Relaxed surfaces of MnSiFe2 (P42/mmc)

Miller indices refer to the conventional cell with roughly a = 4.5 Å, c = 4.5 Å. A slab's termination, or an adsorbate's site, needn't be the most stable one. Unless it was free, the lattice is the bulk crystal's, which may come from another functional.

A (112) slab (24 Fe, 12 Mn and 12 Si atoms, net moment 96.1 μB), relaxed in r2SCAN:
48
Lattice="6.4006 0 0 0 7.8628 0 0 0 24.5001" pbc="T T F"
Fe 3.666 2.287 7.319
Mn 6.281 3.178 7.302
Fe 5.935 6.218 7.319
Mn 3.32 7.11 7.302
Si 1.45 1.263 7.729
Si 1.75 5.194 7.729
Fe 5.42 0.785 8.115
Fe 4.181 4.717 8.115
Fe 2.462 3.383 9.09
Fe 0.738 7.314 9.09
Mn 3.182 0.677 9.382
Mn 0.019 4.608 9.382
Si 4.8 2.703 9.513
Si 4.801 6.635 9.513
Fe 0.798 2.09 9.973
Fe 2.402 6.022 9.973
Fe 5.587 0.744 10.858
Fe 4.014 4.675 10.858
Si 1.589 0.091 11.343
Mn 3.168 2.035 11.311
Si 1.612 4.022 11.343
Mn 0.032 5.966 11.311
Fe 5.61 3.362 11.78
Fe 3.991 7.293 11.78
Fe 0.791 2.037 12.72
Fe 2.41 5.968 12.72
Si 4.789 1.377 13.158
Mn 3.233 3.364 13.189
Si 4.812 5.308 13.158
Mn 6.368 7.296 13.189
Fe 2.387 0.724 13.642
Fe 0.814 4.655 13.642
Fe 5.602 3.309 14.527
Fe 3.998 7.24 14.527
Si 1.601 2.696 14.987
Si 1.6 6.627 14.987
Mn 6.382 0.791 15.118
Mn 3.219 4.722 15.118
Fe 3.939 2.016 15.41
Fe 5.662 5.948 15.41
Fe 2.22 0.682 16.386
Fe 0.98 4.614 16.386
Si 4.65 0.205 16.771
Si 4.95 4.136 16.771
Mn 0.12 2.221 17.198
Fe 2.735 3.112 17.181
Mn 3.08 6.152 17.198
Fe 0.466 7.043 17.181

A (001) slab (24 Fe, 12 Mn and 12 Si atoms, net moment 92.8 μB), relaxed in r2SCAN:
48
Lattice="6.4006 0 0 0 6.4006 0 0 0 27.9801" pbc="T T F"
Mn 0 0 6.991
Si 1.587 1.587 8.333
Si 4.814 4.814 8.333
Fe 4.033 0.775 8.457
Fe 5.625 2.367 8.457
Fe 0.775 4.033 8.457
Fe 2.367 5.625 8.457
Mn 3.2 3.2 9.143
Mn 0 0 9.41
Fe 2.405 0.812 10.607
Si 4.811 1.59 10.649
Fe 0.812 2.405 10.607
Fe 5.589 3.996 10.607
Si 1.59 4.811 10.649
Fe 3.996 5.589 10.607
Mn 3.2 3.2 11.636
Mn 0 0 11.721
Fe 4.003 0.802 12.866
Si 1.599 1.599 12.854
Fe 5.599 2.398 12.866
Fe 0.802 4.003 12.866
Si 4.801 4.801 12.854
Fe 2.398 5.599 12.866
Mn 0 0 14.008
Mn 3.2 3.2 13.972
Fe 2.398 0.802 15.115
Si 4.8 1.601 15.126
Fe 0.802 2.398 15.115
Fe 5.598 4.002 15.115
Si 1.601 4.8 15.126
Fe 4.002 5.598 15.115
Mn 0 0 16.344
Mn 3.2 3.2 16.259
Si 1.611 1.611 17.331
Si 4.79 4.79 17.331
Fe 4.012 0.795 17.373
Fe 5.605 2.389 17.373
Fe 0.795 4.012 17.373
Fe 2.389 5.605 17.373
Mn 3.2 3.2 18.57
Mn 0 0 18.838
Fe 2.425 0.833 19.523
Fe 0.833 2.425 19.523
Fe 5.568 3.976 19.523
Fe 3.976 5.568 19.523
Si 4.787 1.614 19.647
Si 1.614 4.787 19.647
Mn 3.2 3.2 20.989

A (211) slab (24 Fe, 12 Mn and 12 Si atoms, net moment 97 μB), relaxed in r2SCAN:
48
Lattice="6.4295 0 0 -0.0577 7.8625 0 0 0 24.4605" pbc="T T F"
Mn 0.429 7.658 7.06
Fe 2.669 3.394 7.222
Fe 3.126 0.581 7.492
Fe 0.048 4.349 7.518
Si 4.92 2.472 7.696
Si 4.647 6.547 7.689
Mn 2.187 5.981 7.962
Fe 0.938 2.1 8.183
Mn 3.948 4.621 9.007
Fe 5.682 0.714 9.092
Fe 6.362 5.872 9.318
Fe 3.228 1.908 9.411
Si 1.595 0.022 9.486
Si 1.612 3.964 9.525
Fe 3.955 7.248 9.929
Mn 5.622 3.309 9.957
Fe 2.378 5.903 10.816
Mn 0.8 1.972 10.868
Si 4.84 1.3 11.343
Fe 3.245 3.254 11.296
Si 4.795 5.237 11.307
Fe 6.373 7.184 11.273
Mn 2.439 0.654 11.771
Fe 0.784 4.574 11.765
Fe 5.646 3.242 12.696
Mn 3.991 7.162 12.69
Si 1.59 6.516 13.117
Fe 0.056 0.632 13.188
Si 1.634 2.579 13.154
Fe 3.184 4.562 13.165
Fe 4.052 1.913 13.644
Mn 5.629 5.844 13.592
Fe 2.474 0.568 14.531
Mn 0.808 4.507 14.503
Si 4.818 3.852 14.935
Fe 3.201 5.908 15.049
Si 4.835 7.793 14.974
Fe 0.068 1.944 15.142
Fe 0.748 7.102 15.369
Mn 2.482 3.195 15.453
Fe 5.492 5.716 16.277
Mn 4.243 1.835 16.499
Si 1.783 1.269 16.771
Si 1.509 5.344 16.765
Fe 6.381 3.467 16.942
Fe 3.303 7.235 16.969
Fe 3.76 4.422 17.238
Mn 6.001 0.157 17.4

A (100) slab (12 Fe, 6 Mn and 6 Si atoms, net moment 46.9 μB), relaxed in r2SCAN with the first 8 atoms held:
24
Lattice="4.5667 0 0 0 4.5259 0 0 0 26.7301" pbc="T T F"
Fe 2.283 2.263 11.666
Si 2.283 0 12.801
Fe 0 1.128 12.801
Fe 0 3.398 12.801
Fe 2.283 2.263 13.936
Mn 1.142 0 15.064
Mn 3.425 0 15.064
Si 0 2.263 15.064
Fe 2.283 2.263 7.12
Si 2.283 0 8.272
Fe 0 1.146 8.333
Fe 0 3.379 8.333
Fe 2.283 2.263 9.356
Mn 1.141 0 10.539
Mn 3.426 0 10.539
Si 0 2.263 10.583
Fe 2.283 2.263 16.256
Si 2.283 0 17.283
Fe 0 1.125 17.275
Fe 0 3.401 17.275
Fe 2.283 2.263 18.606
Mn 1.143 0 19.506
Mn 3.424 0 19.506
Si 0 2.263 19.479

A (102) slab (48 Fe, 24 Mn and 24 Si atoms, net moment 190.8 μB), relaxed in r2SCAN:
96
Lattice="4.5259 0 0 0 20.2772 0 0 0 26.5117" pbc="T T F"
Si 2.263 20.074 7.334
Fe 2.263 14.41 7.745
Mn 0 0.441 7.834
Mn 0 5.64 7.845
Fe 2.263 4.22 7.867
Mn 0 10.435 7.893
Mn 0 15.805 7.887
Si 0 3.113 8.153
Si 0 13.305 8.152
Fe 1.115 8.115 8.402
Fe 3.411 8.115 8.402
Fe 1.111 18.292 8.399
Fe 3.415 18.292 8.399
Fe 2.263 2.041 8.574
Fe 2.263 12.365 8.754
Si 2.263 6.152 9.255
Si 2.263 16.315 9.273
Fe 2.263 10.191 9.599
Fe 2.263 0.066 9.75
Mn 0 1.545 10.082
Mn 0 11.694 10.056
Fe 1.126 4.09 10.192
Fe 3.4 4.09 10.192
Mn 0 6.567 10.161
Fe 1.128 14.259 10.217
Fe 3.398 14.259 10.217
Mn 0 16.748 10.192
Si 0 9.194 10.287
Si 0 19.327 10.318
Fe 2.263 8.178 10.737
Fe 2.263 18.315 10.788
Si 2.263 2.073 11.218
Si 2.263 12.197 11.232
Fe 2.263 6.135 11.748
Fe 2.263 16.278 11.774
Mn 0 2.563 12.217
Si 0 5.09 12.234
Mn 0 7.609 12.232
Fe 1.129 10.201 12.233
Fe 3.397 10.201 12.233
Mn 0 12.719 12.208
Fe 1.129 0.063 12.265
Fe 3.397 0.063 12.265
Si 0 15.238 12.265
Mn 0 17.752 12.281
Fe 2.263 4.085 12.728
Fe 2.263 14.229 12.747
Si 2.263 8.153 13.237
Si 2.263 18.295 13.275
Fe 2.263 2.086 13.784
Fe 2.263 12.219 13.764
Fe 1.129 6.108 14.247
Fe 3.397 6.108 14.247
Mn 0 8.696 14.231
Si 0 11.211 14.247
Si 0 1.081 14.277
Mn 0 3.608 14.295
Mn 0 13.729 14.304
Fe 1.129 16.248 14.279
Fe 3.397 16.248 14.279
Mn 0 18.839 14.28
Fe 2.263 10.17 14.738
Fe 2.263 0.035 14.764
Si 2.263 4.098 15.294
Si 2.263 14.251 15.279
Fe 2.263 8.133 15.724
Fe 2.263 18.27 15.774
Si 0 7.121 16.194
Si 0 17.254 16.225
Fe 1.126 2.081 16.319
Fe 3.4 2.081 16.319
Mn 0 9.7 16.32
Fe 1.128 12.189 16.295
Fe 3.398 12.189 16.295
Mn 0 4.626 16.429
Mn 0 19.881 16.351
Mn 0 14.754 16.456
Fe 2.263 6.105 16.762
Fe 2.263 16.257 16.913
Si 2.263 10.133 17.239
Si 2.263 0.019 17.257
Fe 2.263 14.083 17.758
Fe 2.263 4.13 17.937
Fe 1.111 8.156 18.112
Fe 3.415 8.156 18.112
Fe 1.115 18.333 18.11
Fe 3.411 18.333 18.11
Si 0 3.058 18.359
Si 0 13.143 18.359
Fe 2.263 1.951 18.645
Mn 0 10.643 18.624
Mn 0 16.013 18.619
Mn 0 0.531 18.667
Mn 0 5.73 18.678
Fe 2.263 12.038 18.766
Si 2.263 6.375 19.177

A (201) slab (48 Fe, 24 Mn and 24 Si atoms, net moment 193 μB), relaxed in r2SCAN:
96
Lattice="4.5259 0 0 0 20.3866 0 0 0 26.446" pbc="T T F"
Si 0 1.245 7.314
Mn 0 6.696 7.545
Mn 0 17.007 7.53
Fe 2.263 0.808 8.04
Fe 2.263 5.409 8.024
Fe 2.263 15.735 8.038
Si 2.263 7.929 8.132
Fe 2.263 11.095 8.067
Si 2.263 18.257 8.119
Fe 1.162 13.344 8.334
Fe 3.364 13.344 8.334
Fe 1.146 3.083 8.362
Fe 3.38 3.083 8.362
Mn 0 19.351 8.443
Mn 0 9.016 8.551
Si 0 5.037 9.321
Si 0 15.315 9.276
Mn 0 11.211 9.578
Mn 0 0.995 9.729
Fe 2.263 9.692 9.962
Fe 2.263 19.905 10.023
Fe 2.263 4.634 10.196
Fe 1.124 7.108 10.195
Fe 3.402 7.108 10.195
Fe 2.263 14.877 10.166
Fe 1.127 17.359 10.16
Fe 3.399 17.359 10.16
Si 2.263 2.057 10.303
Si 2.263 12.274 10.28
Mn 0 13.28 10.707
Mn 0 3.047 10.78
Si 0 9.2 11.165
Si 0 19.39 11.167
Mn 0 15.34 11.731
Mn 0 5.116 11.781
Fe 1.125 1.031 12.234
Fe 3.401 1.031 12.234
Fe 2.263 8.714 12.156
Fe 1.123 11.241 12.179
Fe 3.402 11.241 12.179
Fe 2.263 13.872 12.213
Si 2.263 16.4 12.204
Fe 2.263 18.923 12.175
Fe 2.263 3.65 12.261
Si 2.263 6.181 12.25
Mn 0 7.205 12.709
Mn 0 17.41 12.683
Si 0 3.111 13.249
Si 0 13.329 13.197
Mn 0 9.236 13.737
Mn 0 19.417 13.763
Si 2.263 0.04 14.242
Fe 2.263 2.568 14.233
Si 2.263 10.259 14.196
Fe 2.263 12.79 14.185
Fe 1.125 15.409 14.212
Fe 3.401 15.409 14.212
Fe 1.123 5.199 14.267
Fe 3.402 5.199 14.267
Fe 2.263 7.726 14.29
Fe 2.263 17.904 14.271
Mn 0 1.101 14.715
Mn 0 11.324 14.665
Si 0 7.24 15.281
Si 0 17.437 15.279
Mn 0 3.161 15.739
Mn 0 13.393 15.666
Si 2.263 14.383 16.143
Si 2.263 4.166 16.166
Fe 2.263 1.563 16.28
Fe 1.124 9.333 16.251
Fe 3.402 9.333 16.251
Fe 2.263 11.806 16.25
Fe 1.127 19.468 16.286
Fe 3.399 19.468 16.286
Fe 2.263 16.922 16.423
Fe 2.263 6.748 16.484
Mn 0 15.445 16.717
Mn 0 5.229 16.868
Si 0 11.404 17.125
Si 0 1.126 17.17
Mn 0 7.424 17.895
Mn 0 17.476 18.003
Fe 1.162 3.096 18.112
Fe 3.364 3.096 18.112
Fe 1.146 13.357 18.084
Fe 3.38 13.357 18.084
Si 2.263 8.511 18.314
Si 2.263 18.569 18.327
Fe 2.263 0.706 18.408
Fe 2.263 5.346 18.379
Fe 2.263 11.032 18.422
Fe 2.263 15.632 18.406
Mn 0 9.744 18.901
Mn 0 19.82 18.916
Si 0 15.195 19.132
